Relaxed crystal structures

TiGaGe (Cmcm), relaxed in r2SCAN:
{"group": "Cmcm", "cell": {"a": 3.688, "b": 14.013, "c": 3.674}, "sites": [["Ti", "4c", 0, 0.0946, 0.25], ["Ga", "4c", 0, 0.7527, 0.25], ["Ge", "4c", 0, 0.4315, 0.25]]}

TiAlGe (Cmcm), relaxed in r2SCAN:
{"group": "Cmcm", "cell": {"a": 3.762, "b": 13.455, "c": 3.722}, "sites": [["Ti", "4c", 0, 0.0888, 0.25], ["Al", "4c", 0, 0.7508, 0.25], ["Ge", "4c", 0, 0.4248, 0.25]]}

TiAlGe (I41/amd), relaxed in r2SCAN:
{"group": "I4_1/amd", "origin": 2, "cell": {"a": 3.735, "c": 27.051}, "sites": [["Ti", "8e", 0, 0.25, 0.0448], ["Ge", "8e", 0, 0.25, 0.5373], ["Al", "4a", 0, 0.75, 0.125], ["Al", "4b", 0, 0.25, 0.375]]}
